Relaxed structures from a DFT study of Ga(NMe2)3 adsorbed on hydroxylated β-Ga2O3(010), with 5.8 terminal OH and 5.8 bridging OH per nm²

They can include metastable forms and reference structures, such as a clean host or a free molecule. Learned potentials proposed many of the starting structures, and made any amorphous part.

A slab (C6Ga49H50N3O88), relaxed in r2SCAN+rVV10 with the first 64 atoms held:
196
Lattice="11.595 0 0 -2.9132 11.8541 0 0 0 36" pbc="T T F"
H 0.086 2.013 5
H 5.877 2.017 5.003
H 3.481 5.823 5.08
H 9.279 5.826 5.08
H 0.776 6.104 5.14
H 6.575 6.106 5.142
H 3.143 9.469 5.338
H 8.938 9.467 5.337
O 2.661 6.245 5.365
O 8.458 6.245 5.366
O -0.102 5.953 5.536
O 5.697 5.956 5.538
O 2.764 10.25 5.752
O 8.56 10.249 5.751
O -0.211 1.915 5.909
O 5.583 1.913 5.912
H -0.789 7.461 6.334
H 5.008 7.463 6.335
H 4.661 0.448 6.402
H 10.461 0.448 6.402
H -1.98 11.414 6.382
H 3.818 11.414 6.382
H 4.384 3.201 6.571
H 10.173 3.206 6.567
Ga 0.117 4.928 7.009
Ga 5.914 4.929 7.009
Ga 2.827 6.977 6.999
Ga 8.624 6.977 7
O 1.466 0.061 7.066
O 7.263 0.061 7.067
O -1.32 7.886 7.054
O 4.476 7.888 7.054
O 1.3 11.826 7.138
O 7.098 11.827 7.137
O 1.547 3.789 7.156
O 7.344 3.789 7.156
O 4.306 3.982 7.152
O 10.102 3.982 7.155
O 1.374 8.075 7.207
O 7.172 8.075 7.207
Ga 1.709 9.922 7.244
Ga 7.506 9.922 7.244
Ga 1.116 1.959 7.26
Ga 6.912 1.959 7.261
Ga 2.921 4.041 8.534
Ga 8.717 4.042 8.535
Ga 4.236 1.048 8.644
Ga 10.034 1.049 8.644
O 2.686 2.036 8.598
O 8.483 2.036 8.598
O 0.06 5.902 8.586
O 5.857 5.903 8.587
O 2.857 5.961 8.554
O 8.654 5.961 8.554
Ga -0.029 7.827 8.558
Ga 5.768 7.827 8.558
O 0.17 9.835 8.603
O 5.967 9.835 8.604
Ga -1.381 10.825 8.586
Ga 4.416 10.825 8.587
O 2.834 9.941 8.747
O 8.632 9.941 8.747
O 0.025 1.931 8.768
O 5.823 1.93 8.769
O -1.292 7.876 10.042
O 4.507 7.884 10.039
O 1.542 3.851 10.137
O 7.337 3.854 10.139
O 4.14 3.982 10.068
O 9.946 3.986 10.055
Ga -0.031 4.844 10.08
Ga 5.752 4.84 10.078
Ga 2.902 7.003 10.068
Ga 8.695 6.998 10.072
O 1.329 8.007 10.141
O 7.129 8.011 10.133
O -1.395 11.824 10.146
O 4.28 0.042 10.184
O 10.07 0.049 10.185
Ga 1.33 1.884 10.214
Ga 7.125 1.878 10.221
Ga 1.548 9.984 10.211
Ga 7.347 9.992 10.203
O 4.39 11.821 10.15
Ga 2.988 4.053 11.621
Ga 8.779 4.051 11.573
O 0.035 5.891 11.598
O 5.835 5.893 11.586
O 2.812 5.97 11.585
O 8.612 5.968 11.598
Ga -0.126 7.805 11.567
Ga 5.679 7.811 11.561
O 0.101 9.79 11.646
O 5.894 9.81 11.633
Ga 4.36 1.065 11.718
Ga 10.149 1.073 11.719
O 0.169 1.931 11.742
O 5.965 1.936 11.747
O 2.782 2.053 11.653
O 8.568 2.065 11.659
O 2.712 9.925 11.743
O 8.517 9.946 11.726
Ga -1.464 10.812 11.688
Ga 4.319 10.804 11.69
O 10.056 3.987 13.031
O -1.399 7.877 13.027
O 4.381 7.889 13.007
O 4.236 4.021 13.079
Ga 0.065 4.844 13.111
Ga 5.83 4.885 13.122
Ga 2.82 6.949 13.127
Ga 8.602 6.998 13.122
O 7.045 7.979 13.119
O 4.29 0.009 13.23
O 10.08 0.032 13.241
Ga 1.459 1.926 13.218
O 1.632 3.906 13.168
O 7.405 3.903 13.21
O 1.26 7.942 13.194
Ga 1.458 9.942 13.23
Ga 7.243 9.959 13.195
O -1.405 11.832 13.231
O 4.375 11.827 13.229
Ga 7.214 1.898 13.258
Ga 8.946 4.019 14.544
Ga -0.275 7.839 14.534
Ga 5.496 7.87 14.516
O 2.822 2.147 14.625
O 8.619 2.142 14.629
O 0.062 5.913 14.63
O 8.651 5.947 14.643
O 5.949 6.031 14.584
O 0.071 9.711 14.604
O 5.87 9.706 14.604
O 5.892 1.898 14.715
O 0.104 1.99 14.678
O 2.916 5.935 14.674
O 8.557 9.855 14.698
Ga -1.402 10.786 14.748
Ga 4.252 1.016 14.764
Ga 10.072 1.044 14.786
Ga 3.217 4.016 14.759
O 2.774 9.933 14.78
Ga 4.436 10.831 14.778
H 5.67 2.808 15.124
H 5.568 5.443 15.297
H -0.455 5.472 15.343
H 3.434 6.492 15.334
H 0.654 1.744 15.439
H 9.147 6.405 15.367
H 8.018 10.227 15.427
H 2.239 10.329 15.499
O 4.92 4.005 15.708
O 4.404 7.597 16.015
O 9.926 4.269 16.092
O -1.269 7.566 16.067
H 7.189 0.755 16.202
O 4.277 0.092 16.341
O 10.313 0.079 16.308
H 3.895 8.379 16.253
O -1.398 11.659 16.341
O 4.635 11.724 16.336
H 10.158 3.455 16.546
H -1.6 8.366 16.482
H 0.446 11.73 16.59
H 6.502 11.745 16.643
H -2.302 11.708 16.694
N 2.489 4.114 16.93
H 0.916 5.543 16.88
H 0.646 3.102 16.954
H 2.066 2.041 17.059
H 2.52 6.22 17.204
H 6.837 2.56 17.264
C 1.652 2.998 17.377
Ga 4.361 4.046 17.448
C 1.864 5.37 17.39
H 4.696 1.455 17.479
H 6.955 5.217 17.468
H 6.214 6.808 17.694
N 4.946 2.215 18.14
C 6.424 2.261 18.229
C 6.411 5.842 18.183
H 6.819 1.28 18.499
H 1.533 2.996 18.469
H 1.662 5.328 18.467
N 5.193 5.188 18.635
H 6.704 3.007 18.972
H 7.084 6.026 19.032
H 4.129 6.982 19.098
H 3.294 1.723 19.35
C 4.367 1.876 19.453
C 4.449 6.027 19.548
H 4.819 0.962 19.846
H 3.556 5.514 19.913
H 4.558 2.696 20.146
H 5.065 6.275 20.425

A slab (C6Ga49H50N3O88), relaxed in r2SCAN+rVV10 with the first 64 atoms held:
196
Lattice="11.595 0 0 -2.9132 11.8541 0 0 0 36" pbc="T T F"
H 0.086 2.013 5
H 5.877 2.017 5.003
H 3.481 5.823 5.08
H 9.279 5.826 5.08
H 0.776 6.104 5.14
H 6.575 6.106 5.142
H 3.143 9.469 5.338
H 8.938 9.467 5.337
O 2.661 6.245 5.365
O 8.458 6.245 5.366
O -0.102 5.953 5.536
O 5.697 5.956 5.538
O 2.764 10.25 5.752
O 8.56 10.249 5.751
O -0.211 1.915 5.909
O 5.583 1.913 5.912
H -0.789 7.461 6.334
H 5.008 7.463 6.335
H 4.661 0.448 6.402
H 10.461 0.448 6.402
H -1.98 11.414 6.382
H 3.818 11.414 6.382
H 4.384 3.201 6.571
H 10.173 3.206 6.567
Ga 0.117 4.928 7.009
Ga 5.914 4.929 7.009
Ga 2.827 6.977 6.999
Ga 8.624 6.977 7
O 1.466 0.061 7.066
O 7.263 0.061 7.067
O -1.32 7.886 7.054
O 4.476 7.888 7.054
O 1.3 11.826 7.138
O 7.098 11.827 7.137
O 1.547 3.789 7.156
O 7.344 3.789 7.156
O 4.306 3.982 7.152
O 10.102 3.982 7.155
O 1.374 8.075 7.207
O 7.172 8.075 7.207
Ga 1.709 9.922 7.244
Ga 7.506 9.922 7.244
Ga 1.116 1.959 7.26
Ga 6.912 1.959 7.261
Ga 2.921 4.041 8.534
Ga 8.717 4.042 8.535
Ga 4.236 1.048 8.644
Ga 10.034 1.049 8.644
O 2.686 2.036 8.598
O 8.483 2.036 8.598
O 0.06 5.902 8.586
O 5.857 5.903 8.587
O 2.857 5.961 8.554
O 8.654 5.961 8.554
Ga -0.029 7.827 8.558
Ga 5.768 7.827 8.558
O 0.17 9.835 8.603
O 5.967 9.835 8.604
Ga -1.381 10.825 8.586
Ga 4.416 10.825 8.587
O 2.834 9.941 8.747
O 8.632 9.941 8.747
O 0.025 1.931 8.768
O 5.823 1.93 8.769
O 9.944 3.977 10.049
O -1.297 7.883 10.038
O 4.505 7.88 10.04
O 1.542 3.846 10.141
O 7.334 3.849 10.135
O 4.139 3.98 10.069
Ga -0.033 4.83 10.064
Ga 5.75 4.838 10.074
Ga 2.898 7 10.073
Ga 8.694 7 10.072
O 1.327 8.011 10.137
O 7.129 8.014 10.136
O 4.278 0.043 10.184
O 10.071 0.052 10.189
Ga 1.331 1.879 10.222
Ga 7.127 1.872 10.221
Ga 1.548 9.987 10.205
Ga 7.349 9.996 10.208
O -1.394 11.821 10.152
O 4.393 11.817 10.155
Ga 2.989 4.045 11.624
Ga 8.771 4.044 11.559
O 0.035 5.899 11.563
O 5.836 5.894 11.579
O 2.809 5.965 11.592
O 8.61 5.961 11.594
Ga -0.132 7.811 11.559
Ga 5.68 7.814 11.561
O 0.091 9.795 11.648
O 5.896 9.806 11.639
Ga 4.355 1.064 11.719
Ga 10.155 1.072 11.732
O 0.18 1.918 11.748
O 5.966 1.927 11.745
O 2.78 2.053 11.664
O 8.569 2.059 11.664
O 2.713 9.926 11.733
O 8.517 9.955 11.735
Ga -1.468 10.828 11.709
Ga 4.322 10.803 11.699
O 10.072 4.004 13.002
O -1.41 7.854 13.025
O 4.39 7.88 13.013
O 4.236 4.028 13.081
Ga 0.081 4.868 13.068
Ga 5.834 4.882 13.11
Ga 2.822 6.954 13.132
Ga 8.596 6.965 13.134
O 7.057 7.969 13.131
O 4.277 0.001 13.227
O 1.627 3.904 13.188
O 7.413 3.907 13.187
O 1.253 7.935 13.162
Ga 1.446 9.935 13.207
Ga 7.253 9.963 13.211
O 10.071 0.034 13.255
Ga 1.446 1.921 13.261
Ga 7.203 1.891 13.263
O -1.421 11.834 13.27
O 4.367 11.816 13.252
Ga 8.973 3.998 14.503
Ga -0.275 7.837 14.519
Ga 5.517 7.861 14.515
O 0.039 1.972 14.638
O 2.83 2.151 14.629
O 8.585 2.155 14.641
O 0.105 5.934 14.59
O 5.965 6.016 14.576
O 0.069 9.693 14.599
O 5.871 9.702 14.591
O 5.869 1.91 14.681
O 2.929 5.946 14.688
O 8.666 5.907 14.679
O 2.761 9.872 14.719
O 8.553 9.868 14.723
Ga 4.248 1.011 14.76
Ga 10.027 1.034 14.813
Ga 3.224 4.017 14.76
Ga -1.397 10.781 14.788
Ga 4.414 10.788 14.782
H 5.668 2.807 15.111
H -0.018 2.763 15.198
H 5.575 5.432 15.289
H -0.393 5.453 15.293
H 3.443 6.497 15.348
H 9.211 6.398 15.355
H 8.019 10.267 15.446
H 2.224 10.198 15.466
O 4.918 4.016 15.721
O 10.278 4.054 15.881
O -1.289 7.516 16.046
O 4.472 7.577 16.042
O 10.253 0.022 16.298
O 4.337 0.109 16.352
H -1.675 8.306 16.437
H 4.084 8.38 16.404
O -1.282 11.466 16.458
O 4.541 11.463 16.451
H 0.512 11.71 16.606
H 6.661 0.113 16.659
H 6.463 11.686 16.674
H -2.132 11.841 16.727
H 9.953 4.136 16.781
N 2.476 4.096 16.936
H 0.88 5.497 16.907
H 2.07 2.016 16.999
H 0.64 3.052 17.026
H 6.774 2.332 17.174
H 2.472 6.201 17.215
C 1.669 2.954 17.384
H 6.925 5.218 17.447
C 1.836 5.337 17.407
H 4.614 1.459 17.531
Ga 4.348 4.051 17.452
H 6.213 6.809 17.724
N 4.913 2.221 18.169
C 6.394 2.209 18.189
C 6.408 5.833 18.191
H 1.611 2.913 18.481
H 1.646 5.29 18.487
H 6.762 1.262 18.593
N 5.194 5.178 18.649
H 6.738 3.032 18.816
H 7.099 5.991 19.032
H 4.135 6.97 19.133
H 3.297 1.849 19.467
C 4.379 1.949 19.515
C 4.459 6.012 19.574
H 4.803 1.025 19.916
H 3.568 5.496 19.941
H 4.643 2.78 20.172
H 5.081 6.254 20.447

The free adsorbate (C6GaH18N3), relaxed in r2SCAN+rVV10:
28
C6GaH18N3
Ga -0.001 -0.006 -0.001
C -0.278 -2.852 0.303
N -0.894 -1.586 -0.014
C -2.294 -1.703 -0.343
H -0.312 -3.549 -0.548
H 0.767 -2.715 0.584
H -0.786 -3.345 1.144
H -2.711 -0.731 -0.614
H -2.882 -2.102 0.497
H -2.45 -2.38 -1.196
C 2.524 -0.982 -0.976
N 1.796 0.032 -0.251
C 2.643 1.085 0.258
H 3.261 -1.493 -0.338
H 3.076 -0.55 -1.824
H 1.844 -1.736 -1.376
H 3.157 1.626 -0.552
H 2.06 1.808 0.829
H 3.422 0.685 0.924
C -0.446 2.822 -0.231
N -0.903 1.545 0.264
C -2.148 1.63 0.99
H 0.475 2.708 -0.804
H -0.252 3.534 0.586
H -1.193 3.286 -0.893
H -2.437 0.652 1.379
H -2.969 2 0.357
H -2.066 2.316 1.846

A slab (Ga48H32O88), relaxed in r2SCAN+rVV10 with the first 64 atoms held:
168
Lattice="11.595 0 0 -2.9132 11.8541 0 0 0 29" pbc="T T F"
H 0.086 2.013 5
H 5.877 2.017 5.003
H 3.481 5.823 5.08
H 9.279 5.826 5.08
H 0.776 6.104 5.14
H 6.575 6.106 5.142
H 3.143 9.469 5.338
H 8.938 9.467 5.337
O 2.661 6.245 5.365
O 8.458 6.245 5.366
O -0.102 5.953 5.536
O 5.697 5.956 5.538
O 2.764 10.25 5.752
O 8.56 10.249 5.751
O -0.211 1.915 5.909
O 5.583 1.913 5.912
H -0.789 7.461 6.334
H 5.008 7.463 6.335
H 4.661 0.448 6.402
H 10.461 0.448 6.402
H -1.98 11.414 6.382
H 3.818 11.414 6.382
H 4.384 3.201 6.571
H 10.173 3.206 6.567
Ga 0.117 4.928 7.009
Ga 5.914 4.929 7.009
Ga 2.827 6.977 6.999
Ga 8.624 6.977 7
O 1.466 0.061 7.066
O 7.263 0.061 7.067
O -1.32 7.886 7.054
O 4.476 7.888 7.054
O 1.3 11.826 7.138
O 7.098 11.827 7.137
O 1.547 3.789 7.156
O 7.344 3.789 7.156
O 4.306 3.982 7.152
O 10.102 3.982 7.155
O 1.374 8.075 7.207
O 7.172 8.075 7.207
Ga 1.709 9.922 7.244
Ga 7.506 9.922 7.244
Ga 1.116 1.959 7.26
Ga 6.912 1.959 7.261
Ga 2.921 4.041 8.534
Ga 8.717 4.042 8.535
Ga 4.236 1.048 8.644
Ga 10.034 1.049 8.644
O 2.686 2.036 8.598
O 8.483 2.036 8.598
O 0.06 5.902 8.586
O 5.857 5.903 8.587
O 2.857 5.961 8.554
O 8.654 5.961 8.554
Ga -0.029 7.827 8.558
Ga 5.768 7.827 8.558
O 0.17 9.835 8.603
O 5.967 9.835 8.604
Ga -1.381 10.825 8.586
Ga 4.416 10.825 8.587
O 2.834 9.941 8.747
O 8.632 9.941 8.747
O 0.025 1.931 8.768
O 5.823 1.93 8.769
O 4.151 3.981 10.047
O -1.29 7.876 10.042
O 4.506 7.882 10.04
O 7.341 3.848 10.136
O 1.541 3.851 10.132
O 9.949 3.982 10.051
Ga -0.035 4.847 10.081
Ga 5.765 4.838 10.07
Ga 2.9 7.003 10.072
Ga 8.696 7.001 10.072
O 1.331 8.012 10.142
O 7.127 8.012 10.138
O 4.275 0.048 10.188
O 10.075 0.046 10.185
Ga 1.33 1.874 10.214
Ga 7.127 1.871 10.222
Ga 1.552 9.991 10.215
Ga 7.344 9.989 10.208
O -1.403 11.818 10.151
O 4.395 11.815 10.157
Ga 8.791 4.042 11.574
Ga 2.983 4.051 11.56
O 0.049 5.897 11.594
O 5.847 5.899 11.572
O 2.817 5.967 11.593
O 8.615 5.959 11.591
Ga -0.123 7.813 11.57
Ga 5.669 7.817 11.566
O 0.097 9.797 11.646
O 5.886 9.804 11.644
Ga 4.358 1.066 11.73
Ga 10.149 1.062 11.724
O 0.166 1.932 11.742
O 5.975 1.921 11.749
O 2.777 2.061 11.65
O 8.576 2.058 11.655
O 8.504 9.936 11.739
Ga -1.475 10.801 11.693
Ga 4.317 10.816 11.714
O 2.707 9.941 11.751
O 4.291 4.002 13.001
O 10.091 3.988 13.016
O -1.414 7.866 13.014
O 4.379 7.853 13.018
Ga 0.073 4.888 13.128
Ga 5.883 4.884 13.089
Ga 2.795 6.964 13.139
Ga 8.598 6.973 13.125
O 10.078 0.031 13.247
Ga 1.421 1.901 13.224
O 1.641 3.914 13.16
O 7.437 3.9 13.181
O 1.24 7.949 13.18
O 7.036 7.951 13.15
Ga 1.44 9.96 13.238
Ga 7.234 9.955 13.22
O -1.417 11.826 13.229
O 4.274 0.035 13.252
Ga 7.23 1.898 13.263
O 4.372 11.829 13.266
Ga 3.198 3.997 14.51
Ga -0.316 7.846 14.542
Ga 5.495 7.849 14.529
O 2.784 2.159 14.619
O 8.629 2.159 14.625
Ga 9.01 4.012 14.551
O 0.076 5.946 14.649
O 8.63 5.911 14.644
O 5.891 5.953 14.604
O 0.034 9.706 14.602
O 5.843 9.696 14.584
O 0.104 1.96 14.73
O 5.846 1.957 14.662
O 2.847 5.89 14.674
O 2.738 9.905 14.747
O 8.537 9.887 14.741
Ga 4.224 1.036 14.81
Ga 10.053 1.03 14.807
Ga -1.414 10.807 14.773
Ga 4.396 10.802 14.81
H 5.776 2.744 15.236
H 5.444 5.468 15.335
H 0.673 1.604 15.445
H -0.427 5.461 15.363
H 3.374 6.396 15.359
H 9.136 6.399 15.354
H 7.987 10.311 15.443
H 2.203 10.309 15.47
O 4.521 4.032 15.861
O 10.094 4.294 16.02
O 4.436 7.522 16.017
O -1.399 7.563 16.013
O 4.396 0.003 16.282
H -1.845 8.346 16.347
O -1.406 11.816 16.286
O 7.328 11.85 16.285
H 10.498 3.505 16.388
H 4.064 8.299 16.442
O 4.587 11.523 16.446
H 6.713 0.143 16.735
H -2.258 11.733 16.741
H 0.616 11.735 16.697
H 6.44 11.706 16.666
H 4.225 4.034 16.775
